Relaxed structures from a DFT study of interstitial Cr at the 90° Shockley partial in Si (Fd-3m)

They can include metastable forms and reference structures, such as a clean host or a free molecule. Learned potentials proposed many of the starting structures, and made any amorphous part.

The defect in the dipole's cell (CrSi576, net moment 6 μB), relaxed in r2SCAN:
577
Lattice="18.8433 -18.9121 -0.0004 21.0148 18.9121 -0.0003 0 0 15.3992" pbc="T T T"
Si 16.463 -12.993 0.042
Si 23.089 -12.999 0.048
Si 18.675 -12.214 0.04
Si 25.262 -12.163 0.043
Si 18.629 -9.858 0.002
Si 11.955 -9.813 0.028
Si 14.187 -9.03 -0.001
Si 7.479 -6.654 0.049
Si 9.707 -5.786 0.047
Si 31.729 -2.804 0.049
Si 30.873 3.506 0.031
Si 30.792 5.882 0.03
Si 33.006 6.717 0.038
Si 26.266 9.057 0.002
Si 21.792 9.842 -0.002
Si 28.503 9.86 0.029
Si 15.161 12.177 0.022
Si 21.756 12.203 0.032
Si 17.338 13.001 0.029
Si 23.972 12.991 0.043
Si 21.016 -16.158 0.096
Si 16.569 -15.352 0.077
Si 9.696 -3.371 0.069
Si 5.068 -2.753 0.104
Si 25.751 -0.571 0.119
Si 35.374 2.763 0.082
Si 8.656 2.894 0.132
Si 4.349 3.561 0.101
Si 17.24 15.355 0.071
Si 23.872 15.351 0.083
Si 19.419 16.158 0.083
Si 31.503 -0.441 0.188
Si 37.956 -0.395 0.17
Si 2.488 0.397 0.181
Si 35.7 0.405 0.21
Si 4.744 -0.397 0.256
Si 9.097 0.616 0.536
Si 27.924 -0.63 1.276
Si 11.365 0.627 1.433
Si 15.739 -0.401 1.706
Si 13.143 -3.475 1.832
Si 28.477 -2.881 1.761
Si 15.44 -2.745 1.833
Si 22.299 -0.411 1.828
Si 17.998 0.389 1.778
Si 24.509 0.388 1.841
Si 18.296 2.738 1.828
Si 24.988 2.713 1.841
Si 11.785 2.909 1.791
Si 27.317 3.438 1.803
Si 20.534 3.54 1.845
Si 14 3.597 1.811
Si 14.059 5.937 1.847
Si 21.929 -9.874 1.929
Si 15.295 -9.839 1.93
Si 28.52 -9.799 1.873
Si 17.524 -9.063 1.924
Si 24.122 -9.079 1.923
Si 30.722 -6.774 1.852
Si 17.543 -6.702 1.887
Si 24.113 -6.748 1.892
Si 26.317 -6.019 1.879
Si 13.082 -5.854 1.884
Si 19.77 -5.919 1.885
Si 32.891 -5.942 1.931
Si 26.329 -3.711 1.858
Si 19.86 -3.562 1.854
Si 22.085 -2.764 1.857
Si 27.366 5.834 1.867
Si 20.643 5.9 1.876
Si 29.615 6.634 1.947
Si 16.266 6.703 1.87
Si 22.877 6.689 1.887
Si 9.692 6.797 1.867
Si 16.282 9.049 1.902
Si 22.907 9.053 1.918
Si 11.899 9.819 1.864
Si 18.481 9.85 1.914
Si 25.137 9.842 1.93
Si 18.44 12.205 1.948
Si 17.702 -16.15 2.011
Si 19.898 -15.362 2.013
Si 13.108 -13.004 1.974
Si 19.786 -13.009 1.971
Si 15.332 -12.208 1.964
Si 21.982 -12.221 1.969
Si 10.82 -9.021 1.956
Si 10.827 -6.619 1.961
Si 6.321 -5.889 1.979
Si 32.817 -3.596 1.97
Si 6.247 -3.517 2.017
Si 34.968 -2.754 1.996
Si 8.467 -2.651 2.03
Si 31.985 2.701 2.008
Si 5.447 2.763 2.037
Si 34.208 3.538 2.002
Si 7.576 3.656 2.045
Si 7.514 5.987 1.974
Si 29.616 9.037 1.954
Si 25.11 12.213 1.963
Si 20.639 12.996 1.961
Si 20.534 15.352 2
Si 22.732 16.144 2.014
Si 1.418 -0.408 2.099
Si 34.56 -0.412 2.125
Si 39.026 0.403 2.087
Si 5.812 0.416 2.206
Si 32.246 0.342 2.254
Si 8.092 -0.313 2.395
Si 12.378 -0.305 3.43
Si 27.751 0.335 3.454
Si 14.67 0.405 3.608
Si 29.611 -6.017 3.747
Si 29.585 -3.698 3.696
Si 12.023 -2.647 3.749
Si 19.039 -0.41 3.728
Si 15.007 2.748 3.729
Si 10.785 3.757 3.742
Si 20.843 -9.067 3.849
Si 27.422 -9.071 3.809
Si 27.411 -6.756 3.8
Si 14.188 -6.674 3.814
Si 20.857 -6.712 3.817
Si 16.439 -5.911 3.808
Si 23.066 -5.915 3.812
Si 23.144 -3.562 3.787
Si 16.531 -3.549 3.768
Si 18.785 -2.763 3.777
Si 25.353 -2.776 3.763
Si 25.536 -0.413 3.759
Si 21.274 0.403 3.759
Si 28.361 2.64 3.754
Si 21.616 2.747 3.769
Si 17.232 3.534 3.757
Si 23.885 3.534 3.771
Si 17.333 5.892 3.79
Si 23.986 5.897 3.807
Si 10.787 6.062 3.78
Si 13.005 6.745 3.776
Si 19.549 6.691 3.804
Si 26.242 6.656 3.802
Si 26.266 9.042 3.843
Si 13 9.067 3.789
Si 19.576 9.051 3.834
Si 21.793 9.841 3.847
Si 15.194 9.85 3.822
Si 21.015 -16.162 3.945
Si 16.565 -15.355 3.928
Si 16.462 -12.996 3.894
Si 23.087 -13.004 3.9
Si 18.675 -12.213 3.891
Si 25.26 -12.171 3.896
Si 11.928 -9.853 3.88
Si 18.631 -9.855 3.854
Si 25.222 -9.84 3.851
Si 14.166 -9.054 3.851
Si 7.477 -6.658 3.898
Si 9.706 -5.788 3.897
Si 9.696 -3.373 3.92
Si 31.731 -2.865 3.917
Si 35.369 2.759 3.935
Si 30.714 3.37 3.895
Si 30.715 5.79 3.886
Si 32.949 6.659 3.891
Si 28.499 9.856 3.878
Si 15.152 12.191 3.851
Si 21.756 12.202 3.88
Si 17.334 13.002 3.873
Si 23.971 12.99 3.893
Si 17.229 15.355 3.914
Si 23.873 15.35 3.932
Si 19.41 16.155 3.927
Si 5.069 -2.754 3.953
Si 37.925 -0.401 3.996
Si 2.489 0.394 4.03
Si 35.654 0.396 4.03
Si 8.658 2.895 3.982
Si 4.348 3.558 3.952
Si 4.745 -0.399 4.105
Si 31.248 -0.588 4.263
Si 9.101 0.617 4.386
Si 28.98 -0.621 5.182
Si 11.368 0.628 5.286
Si 28.607 -2.895 5.626
Si 15.732 -0.399 5.567
Si 17.986 0.392 5.647
Si 11.788 2.91 5.642
Si 28.522 -9.809 5.728
Si 30.716 -6.765 5.685
Si 17.543 -6.703 5.738
Si 24.147 -6.709 5.736
Si 13.079 -5.857 5.735
Si 19.771 -5.915 5.737
Si 26.351 -5.938 5.713
Si 19.867 -3.558 5.707
Si 26.397 -3.6 5.681
Si 13.141 -3.477 5.684
Si 22.094 -2.753 5.709
Si 15.437 -2.745 5.687
Si 22.331 -0.401 5.686
Si 24.559 0.407 5.695
Si 18.294 2.739 5.683
Si 24.96 2.743 5.708
Si 20.533 3.542 5.7
Si 27.259 3.485 5.689
Si 14.003 3.597 5.663
Si 14.061 5.937 5.697
Si 20.642 5.901 5.728
Si 27.34 5.861 5.736
Si 16.268 6.704 5.717
Si 22.876 6.689 5.738
Si 9.694 6.789 5.72
Si 16.281 9.051 5.743
Si 11.897 9.825 5.706
Si 13.095 -13.019 5.819
Si 19.791 -13.003 5.82
Si 15.321 -12.215 5.81
Si 21.988 -12.209 5.818
Si 21.943 -9.856 5.778
Si 15.29 -9.845 5.78
Si 17.52 -9.065 5.773
Si 24.138 -9.051 5.77
Si 10.814 -9.027 5.805
Si 10.824 -6.623 5.811
Si 32.901 -5.973 5.786
Si 6.32 -5.891 5.828
Si 32.831 -3.641 5.828
Si 34.97 -2.762 5.844
Si 31.959 2.66 5.842
Si 34.183 3.522 5.843
Si 7.515 5.985 5.826
Si 29.598 6.628 5.801
Si 29.612 9.032 5.804
Si 22.906 9.052 5.768
Si 18.482 9.847 5.762
Si 25.139 9.833 5.775
Si 18.438 12.203 5.793
Si 25.111 12.206 5.81
Si 20.639 12.993 5.809
Si 20.532 15.35 5.845
Si 17.704 -16.15 5.857
Si 19.901 -15.358 5.861
Si 6.247 -3.519 5.865
Si 8.467 -2.652 5.879
Si 1.407 -0.41 5.939
Si 39.009 0.4 5.916
Si 5.449 2.761 5.886
Si 7.577 3.654 5.894
Si 22.73 16.142 5.861
Si 34.599 -0.415 5.982
Si 32.309 0.314 6.122
Si 5.817 0.415 6.052
Si 8.095 -0.314 6.242
Si 28.023 0.317 7.235
Si 12.377 -0.305 7.286
Si 25.738 -0.408 7.521
Si 14.67 0.406 7.468
Si 27.415 -6.732 7.638
Si 29.631 -6.046 7.613
Si 29.636 -3.74 7.568
Si 16.536 -3.546 7.62
Si 23.181 -3.542 7.627
Si 18.792 -2.759 7.629
Si 25.402 -2.749 7.604
Si 12.021 -2.647 7.599
Si 19.059 -0.408 7.584
Si 21.304 0.405 7.617
Si 28.405 2.651 7.587
Si 15.009 2.75 7.583
Si 21.612 2.752 7.63
Si 17.235 3.537 7.613
Si 23.872 3.547 7.637
Si 10.783 3.755 7.593
Si 17.334 5.896 7.642
Si 10.788 6.059 7.633
Si 13.003 6.748 7.623
Si 12.998 9.072 7.635
Si 16.462 -12.993 7.739
Si 23.091 -12.999 7.747
Si 18.677 -12.208 7.738
Si 25.262 -12.165 7.743
Si 11.931 -9.85 7.728
Si 18.637 -9.849 7.702
Si 25.226 -9.832 7.698
Si 14.168 -9.051 7.7
Si 20.85 -9.058 7.697
Si 27.421 -9.053 7.652
Si 7.476 -6.657 7.748
Si 14.191 -6.672 7.664
Si 20.873 -6.7 7.663
Si 16.442 -5.908 7.658
Si 23.086 -5.898 7.657
Si 9.704 -5.788 7.747
Si 30.734 3.381 7.739
Si 30.725 5.796 7.733
Si 23.979 5.907 7.667
Si 19.553 6.688 7.66
Si 26.231 6.674 7.668
Si 32.955 6.665 7.738
Si 19.577 9.048 7.686
Si 26.261 9.053 7.702
Si 15.199 9.834 7.673
Si 21.795 9.835 7.701
Si 28.498 9.857 7.728
Si 15.163 12.167 7.703
Si 21.757 12.197 7.73
Si 17.339 12.997 7.722
Si 23.972 12.984 7.741
Si 21.02 -16.159 7.791
Si 16.565 -15.353 7.772
Si 9.694 -3.373 7.77
Si 31.771 -2.892 7.778
Si 5.067 -2.755 7.801
Si 37.948 -0.4 7.848
Si 35.368 2.756 7.773
Si 8.656 2.894 7.832
Si 4.351 3.561 7.799
Si 17.238 15.349 7.76
Si 23.873 15.346 7.779
Si 19.417 16.153 7.774
Si 4.747 -0.399 7.947
Si 2.494 0.396 7.864
Si 35.689 0.397 7.88
Si 31.335 -0.609 8.128
Si 9.094 0.616 8.237
Si 29.08 -0.623 9.072
Si 11.36 0.627 9.136
Si 15.748 -0.399 9.42
Si 26.424 -3.585 9.53
Si 13.142 -3.475 9.533
Si 28.64 -2.893 9.475
Si 15.439 -2.743 9.536
Si 22.125 -2.743 9.549
Si 22.432 -0.398 9.513
Si 18.013 0.39 9.506
Si 24.697 0.4 9.489
Si 18.302 2.74 9.541
Si 24.991 2.742 9.549
Si 11.785 2.908 9.492
Si 27.287 3.479 9.526
Si 13.998 3.602 9.512
Si 14.057 5.944 9.547
Si 15.297 -9.839 9.627
Si 21.949 -9.85 9.625
Si 28.52 -9.798 9.574
Si 17.528 -9.058 9.621
Si 24.144 -9.043 9.618
Si 30.73 -6.78 9.55
Si 17.554 -6.696 9.586
Si 24.158 -6.699 9.583
Si 32.918 -5.993 9.637
Si 13.081 -5.855 9.583
Si 19.785 -5.907 9.583
Si 26.363 -5.925 9.562
Si 19.889 -3.549 9.552
Si 20.543 3.537 9.566
Si 20.645 5.897 9.587
Si 27.355 5.857 9.583
Si 29.607 6.634 9.647
Si 16.266 6.706 9.57
Si 22.882 6.681 9.605
Si 9.691 6.797 9.568
Si 22.908 9.048 9.628
Si 16.282 9.051 9.6
Si 11.902 9.815 9.563
Si 18.482 9.847 9.612
Si 25.138 9.836 9.635
Si 18.441 12.201 9.643
Si 17.714 -16.145 9.699
Si 19.908 -15.352 9.706
Si 13.104 -13.011 9.665
Si 19.797 -12.997 9.666
Si 15.33 -12.208 9.658
Si 21.993 -12.203 9.665
Si 10.817 -9.022 9.653
Si 10.826 -6.62 9.659
Si 6.318 -5.888 9.678
Si 32.868 -3.667 9.68
Si 6.244 -3.517 9.715
Si 34.995 -2.767 9.697
Si 8.464 -2.651 9.729
Si 31.981 2.667 9.685
Si 5.446 2.763 9.736
Si 34.201 3.53 9.688
Si 7.575 3.656 9.744
Si 7.514 5.987 9.675
Si 29.615 9.037 9.652
Si 25.109 12.209 9.665
Si 20.641 12.992 9.657
Si 20.536 15.348 9.693
Si 22.734 16.142 9.708
Si 1.434 -0.407 9.78
Si 34.652 -0.414 9.834
Si 39.053 0.409 9.751
Si 5.807 0.415 9.903
Si 32.377 0.325 9.965
Si 8.087 -0.314 10.093
Si 12.373 -0.305 11.13
Si 28.106 0.316 11.122
Si 14.663 0.408 11.307
Si 29.651 -3.732 11.425
Si 12.021 -2.646 11.447
Si 19.115 -0.411 11.434
Si 25.795 -0.403 11.399
Si 28.444 2.669 11.437
Si 15.005 2.752 11.429
Si 10.782 3.757 11.441
Si 18.643 -9.843 11.55
Si 25.227 -9.829 11.547
Si 20.857 -9.053 11.545
Si 14.174 -9.045 11.547
Si 27.422 -9.048 11.502
Si 14.196 -6.666 11.511
Si 20.879 -6.696 11.511
Si 27.419 -6.726 11.489
Si 29.637 -6.041 11.468
Si 16.447 -5.905 11.504
Si 23.093 -5.893 11.505
Si 16.543 -3.542 11.463
Si 23.191 -3.537 11.474
Si 18.802 -2.758 11.471
Si 25.417 -2.744 11.456
Si 21.391 0.387 11.462
Si 21.646 2.738 11.489
Si 17.229 3.54 11.46
Si 23.918 3.51 11.503
Si 17.331 5.897 11.493
Si 23.999 5.882 11.528
Si 10.786 6.063 11.48
Si 13.002 6.75 11.479
Si 19.548 6.695 11.508
Si 26.248 6.659 11.52
Si 12.999 9.073 11.495
Si 19.575 9.054 11.537
Si 15.199 9.839 11.531
Si 21.016 -16.158 11.643
Si 16.587 -15.342 11.617
Si 16.475 -12.984 11.585
Si 23.09 -12.998 11.597
Si 18.687 -12.201 11.585
Si 25.262 -12.163 11.593
Si 11.937 -9.84 11.575
Si 7.476 -6.653 11.597
Si 9.705 -5.785 11.595
Si 9.694 -3.371 11.619
Si 31.804 -2.914 11.617
Si 35.398 2.769 11.614
Si 30.772 3.403 11.583
Si 4.348 3.562 11.65
Si 30.74 5.814 11.577
Si 32.969 6.677 11.586
Si 26.269 9.045 11.556
Si 21.792 9.843 11.551
Si 28.501 9.862 11.576
Si 15.166 12.173 11.569
Si 21.755 12.204 11.582
Si 17.345 12.992 11.574
Si 23.97 12.992 11.593
Si 17.249 15.342 11.614
Si 23.871 15.352 11.631
Si 19.427 16.152 11.624
Si 5.067 -2.753 11.653
Si 38.009 -0.395 11.678
Si 2.484 0.396 11.727
Si 35.785 0.419 11.692
Si 8.655 2.895 11.682
Si 4.741 -0.397 11.804
Si 31.457 -0.621 11.949
Si 9.093 0.616 12.086
Si 29.258 -0.645 12.931
Si 11.361 0.628 12.984
Si 28.641 -2.88 13.332
Si 15.742 -0.397 13.252
Si 18.002 0.393 13.323
Si 11.783 2.909 13.341
Si 28.522 -9.798 13.422
Si 30.723 -6.761 13.415
Si 17.549 -6.7 13.433
Si 24.158 -6.697 13.435
Si 19.777 -5.919 13.431
Si 26.365 -5.915 13.413
Si 13.086 -5.849 13.431
Si 19.871 -3.565 13.397
Si 26.415 -3.57 13.393
Si 13.146 -3.472 13.379
Si 22.103 -2.781 13.399
Si 15.443 -2.741 13.38
Si 22.438 -0.45 13.409
Si 24.753 0.337 13.43
Si 18.298 2.74 13.379
Si 25.041 2.715 13.439
Si 20.539 3.541 13.398
Si 27.365 3.505 13.405
Si 13.998 3.598 13.361
Si 14.058 5.938 13.398
Si 20.644 5.901 13.428
Si 16.265 6.705 13.421
Si 22.878 6.688 13.441
Si 9.692 6.797 13.417
Si 11.899 9.829 13.42
Si 13.125 -12.988 13.512
Si 19.794 -12.999 13.519
Si 15.345 -12.197 13.505
Si 21.991 -12.204 13.516
Si 21.948 -9.85 13.476
Si 15.302 -9.831 13.476
Si 17.529 -9.058 13.469
Si 10.828 -9.01 13.502
Si 24.144 -9.042 13.467
Si 10.831 -6.611 13.508
Si 32.912 -5.973 13.501
Si 6.32 -5.889 13.528
Si 34.996 -2.769 13.543
Si 32.038 2.708 13.514
Si 34.242 3.558 13.53
Si 27.383 5.893 13.458
Si 7.514 5.988 13.524
Si 29.639 6.659 13.498
Si 16.282 9.051 13.454
Si 22.907 9.053 13.47
Si 29.625 9.055 13.5
Si 25.137 9.84 13.48
Si 18.481 9.85 13.465
Si 18.441 12.205 13.5
Si 25.11 12.212 13.512
Si 20.64 12.997 13.511
Si 20.535 15.354 13.55
Si 17.707 -16.145 13.557
Si 19.904 -15.354 13.561
Si 32.851 -3.641 13.558
Si 6.245 -3.517 13.566
Si 8.466 -2.65 13.58
Si 1.417 -0.405 13.648
Si 34.784 -0.404 13.628
Si 39.024 0.405 13.632
Si 5.446 2.763 13.586
Si 7.575 3.657 13.594
Si 22.733 16.146 13.564
Si 32.587 0.387 13.704
Cr 27.242 0.913 13.663
Si 5.809 0.416 13.755
Si 8.089 -0.313 13.944
Si 12.377 -0.305 14.978
Si 29.337 0.37 15.14
Si 14.671 0.405 15.153
Si 27.424 -9.049 15.349
Si 27.416 -6.727 15.34
Si 29.627 -6.007 15.332
Si 29.604 -3.686 15.301
Si 23.118 -3.601 15.333
Si 16.541 -3.54 15.312
Si 25.325 -2.863 15.337
Si 18.796 -2.759 15.317
Si 12.023 -2.647 15.296
Si 19.064 -0.408 15.253
Si 21.308 0.4 15.283
Si 15.007 2.749 15.277
Si 21.625 2.745 15.318
Si 28.637 2.699 15.315
Si 17.231 3.536 15.305
Si 23.892 3.532 15.333
Si 10.782 3.757 15.291
Si 17.332 5.894 15.341
Si 10.786 6.062 15.33
Si 13.003 6.745 15.326
Si 13 9.068 15.342
Si 25.226 -9.829 15.397
Si 20.84 -9.076 15.397
Si 14.201 -6.656 15.362
Si 20.851 -6.725 15.362
Si 16.45 -5.9 15.353
Si 23.059 -5.942 15.36
Si 23.99 5.897 15.36
Si 19.549 6.692 15.354
Si 26.238 6.677 15.374
Si 19.576 9.052 15.386
Si 15.197 9.841 15.382
